Relaxed structures: Pm-3m BaSnO3(100) on C2/m Al2O3(100)

2 cells of BaSnO3(100) on 2 of Al2O3(100), with [01-1] along [001]; the film is strained by −0.4% and −3.8% in the plane and +1.6% along its normal. The learned potential PET-MAD placed the film on the substrate, for up to three pairs of terminations. DFT then relaxed up to 6 Å on each side of the interface, with the rest of the substrate held and the rest of the film rigid, and the same atoms of each slab alone.

The strained slab of Pm-3m BaSnO3(100) alone (10 Ba, 30 O and 10 Sn atoms), relaxed in r2SCAN+rVV10:
50
Lattice="0 5.6097 0 -5.8057 0 0 0 0 32" pbc="T T F"
Sn -5.804 0.004 6.649
O -4.384 1.436 6.608
O -1.481 1.375 6.611
Sn -2.901 2.808 6.649
O -4.321 4.241 6.61
O -1.418 4.18 6.61
Ba -2.901 0.004 8.65
Ba -5.804 2.809 8.65
O -5.803 0.004 8.692
O -2.902 2.808 8.692
Sn -5.804 0.004 10.784
O -4.33 1.384 10.776
O -1.428 1.429 10.775
Sn -2.901 2.809 10.784
O -4.375 4.189 10.776
O -1.472 4.233 10.774
O -5.805 0.005 12.867
Ba -2.902 0.005 12.867
Ba -5.805 2.81 12.867
O -2.902 2.81 12.867
Sn -5.805 0.005 14.961
O -4.353 1.407 14.961
O -1.45 1.407 14.961
Sn -2.902 2.81 14.961
O -4.353 4.212 14.961
O -1.45 4.212 14.961
O -5.805 0.005 17.055
Ba -2.902 0.005 17.055
Ba -5.805 2.81 17.055
O -2.902 2.81 17.055
Sn -5.805 0.005 19.149
O -4.353 1.407 19.149
O -1.45 1.407 19.149
Sn -2.902 2.81 19.149
O -4.353 4.212 19.149
O -1.45 4.212 19.149
O -5.804 0.004 21.238
Ba -2.903 0.004 21.216
O -2.902 2.809 21.238
Ba 0 2.808 21.216
Sn -5.803 0.003 23.338
O -4.352 1.405 23.32
O -1.45 1.405 23.319
Sn -2.901 2.808 23.338
O -4.352 4.21 23.319
O -1.449 4.21 23.32
Ba -2.899 0.004 25.312
Ba -5.802 2.809 25.312
O -5.804 0.002 25.403
O -2.901 2.807 25.403

The interface (32 Al, 10 Ba, 78 O and 10 Sn atoms), relaxed in r2SCAN+rVV10:
130
Lattice="0 5.6097 0 -5.8057 0 0 0 0 56" pbc="T T F"
O -4.354 1.139 6.891
O -1.451 1.139 6.891
O -4.355 4.311 6.916
O -1.452 4.311 6.916
Al -2.902 5.534 7.15
Al 0 5.534 7.15
Al -4.354 2.719 7.73
Al -1.451 2.719 7.73
O -5.805 2.703 8.745
O -2.902 2.703 8.745
O -5.805 5.559 8.969
O -2.902 5.559 8.969
Al -4.354 5.522 9.935
Al -1.451 5.522 9.935
Al -5.805 2.798 10.627
Al -2.902 2.798 10.627
O -4.354 3.965 10.719
O -1.451 3.965 10.719
O -4.353 1.454 10.824
O -1.451 1.454 10.824
O -2.903 2.636 12.572
O 0 2.636 12.572
O -2.903 0.106 12.701
O 0 0.106 12.701
Al -4.354 1.284 12.742
Al -1.451 1.284 12.742
Al -2.903 4.162 13.511
Al 0 4.162 13.511
O -4.354 4.113 14.492
O -1.451 4.113 14.492
O -4.354 1.406 14.601
O -1.451 1.406 14.601
Al -2.903 1.357 15.583
Al 0 1.357 15.583
Al -4.354 4.235 16.351
Al -1.451 4.235 16.351
O -2.903 5.413 16.393
O 0 5.413 16.393
O -2.903 2.883 16.521
O 0 2.883 16.521
O -4.354 4.061 18.274
O -1.451 4.061 18.274
O -4.354 1.531 18.402
O -1.451 1.531 18.402
Al -2.903 2.709 18.444
Al 0 2.709 18.444
Al -4.354 5.587 19.212
Al -1.451 5.587 19.212
O -2.903 5.538 20.194
O 0 5.538 20.194
O -2.903 2.831 20.303
O 0 2.831 20.303
Al -4.354 2.782 21.285
Al -1.451 2.782 21.285
Al -2.903 0.05 22.053
Al 0 0.05 22.053
O -4.354 1.228 22.095
O -1.451 1.228 22.095
O -4.354 4.308 22.223
O -1.451 4.308 22.223
O -2.894 5.483 23.983
O -0.01 5.483 23.983
O -2.895 2.97 24.1
O -0.009 2.971 24.1
Al -4.355 4.133 24.152
Al -1.452 4.144 24.167
Al -2.851 1.413 24.894
Al -0.052 1.413 24.894
O -4.354 1.374 25.784
O -1.452 1.377 25.933
O -4.354 4.24 26.034
O -1.451 4.237 26.067
Al -5.791 4.218 27.038
Al -2.917 4.218 27.04
Al -4.354 1.404 27.524
O -5.766 0.159 27.948
O -2.941 0.16 27.947
O -5.766 2.655 27.925
O -2.941 2.655 27.925
Al -1.45 1.406 28.1
O -1.45 1.415 30.053
Ba -1.444 4.214 30.281
O -4.353 4.208 30.376
Ba -4.349 1.406 30.452
O -2.869 0.01 32.37
O -0.008 0.028 32.373
Sn -1.448 1.409 32.356
O -2.888 2.787 32.378
O -0.026 2.805 32.375
Sn -4.35 4.212 32.352
O -4.35 4.214 34.438
Ba -4.351 1.408 34.474
O -1.448 1.406 34.467
Ba -1.448 4.213 34.455
O -5.802 0.005 36.541
O -2.899 0.005 36.541
Sn -1.448 1.408 36.541
O -5.802 2.81 36.541
O -2.899 2.81 36.541
Sn -4.351 4.213 36.541
Ba -4.351 1.408 38.635
O -1.448 1.408 38.635
O -4.351 4.213 38.635
Ba -1.448 4.213 38.635
O -5.802 0.005 40.729
O -2.899 0.005 40.729
Sn -1.448 1.408 40.729
O -5.802 2.81 40.729
O -2.899 2.81 40.729
Sn -4.351 4.213 40.729
Ba -4.351 1.408 42.823
O -1.448 1.408 42.823
O -4.351 4.213 42.823
Ba -1.448 4.213 42.823
O -5.8 0.004 44.911
O -2.898 0.002 44.911
Sn -1.448 1.405 44.908
O -5.801 2.807 44.911
O -2.897 2.809 44.911
Sn -4.35 4.21 44.908
Ba -4.351 1.405 47.047
O -1.446 1.406 46.999
O -4.349 4.211 46.999
Ba -1.449 4.21 47.047
O -5.802 0.001 49.088
O -2.897 -0.001 49.093
Sn -1.447 1.405 49.051
O -5.8 2.804 49.093
O -2.899 2.806 49.088
Sn -4.35 4.209 49.051

The strained slab of Pm-3m BaSnO3(100) alone (10 Ba, 30 O and 10 Sn atoms), relaxed in r2SCAN+rVV10:
50
Lattice="0 5.6097 0 -5.8057 0 0 0 0 32" pbc="T T F"
O -1.445 1.408 6.596
O -4.349 4.213 6.596
Ba -4.348 1.408 6.673
Ba -1.445 4.212 6.673
O -3.033 0.142 8.681
Sn -1.445 1.407 8.657
O -5.664 2.674 8.68
O -2.76 2.946 8.68
Sn -4.348 4.213 8.657
O -0.13 5.479 8.681
Ba -4.348 1.407 10.789
O -1.446 1.408 10.765
O -4.348 4.213 10.765
Ba -1.445 4.212 10.789
O -5.8 0.005 12.857
O -2.897 0.005 12.857
Sn -1.445 1.408 12.857
O -5.8 2.81 12.857
O -2.897 2.81 12.857
Sn -4.348 4.213 12.857
Ba -4.348 1.408 14.951
O -1.445 1.408 14.951
O -4.348 4.213 14.951
Ba -1.445 4.213 14.951
O -5.8 0.005 17.046
O -2.897 0.005 17.046
Sn -1.445 1.408 17.046
O -5.8 2.81 17.046
O -2.897 2.81 17.046
Sn -4.348 4.213 17.046
Ba -4.348 1.408 19.14
O -1.445 1.408 19.14
O -4.348 4.213 19.14
Ba -1.445 4.213 19.14
O -5.798 0.004 21.227
O -2.896 0.003 21.228
Sn -1.445 1.405 21.224
O -5.799 2.807 21.228
O -2.895 2.809 21.227
Sn -4.348 4.21 21.224
O -1.444 1.406 23.315
O -4.347 4.211 23.315
Ba -4.349 1.406 23.363
Ba -1.446 4.21 23.363
O -5.8 0.001 25.404
O -2.895 0 25.409
Sn -1.445 1.405 25.367
O -5.798 2.804 25.409
O -2.897 2.806 25.404
Sn -4.348 4.21 25.367
